Relaxed surfaces of Sr2IrO4 (I41/acd)

Miller indices refer to the conventional cell with roughly a = 5.5 Å, c = 25.8 Å. A slab's termination, or an adsorbate's site, needn't be the most stable one. Unless it was free, the lattice is the bulk crystal's, which may come from another functional.

A (001) slab with H added as an adsorbate (HIr4O16Sr8), relaxed in RPBE with the first 18 atoms held:
29
Lattice="5.5643 0 0 0 5.5643 0 0 0 26.2012" pbc="T T F"
O 0 1.391 6.452
O 2.782 4.173 6.452
Sr 2.782 1.391 6.601
Sr 0 4.173 6.601
O 1.738 0.347 8.528
Ir 0 1.391 8.529
O 3.826 2.435 8.528
O 1.044 3.129 8.528
Ir 2.782 4.173 8.529
O 4.52 5.217 8.528
Sr 2.782 1.391 10.52
Sr 0 4.173 10.52
O 0 1.391 10.644
O 2.782 4.173 10.644
O 2.782 1.391 13.057
O 0 4.173 13.057
Sr 0 1.391 13.181
Sr 2.782 4.173 13.181
O 1.193 2.492 14.995
Ir 2.971 1.444 15.065
Ir 0.131 4.22 15.218
O 1.877 5.277 15.195
O 3.997 3.13 15.362
O 4.575 0.349 15.526
Sr 0.339 1.581 17.138
Sr 2.988 4.379 17.187
O 0.324 4.148 17.304
O 2.884 1.413 18.144
H 2.906 1.493 19.114
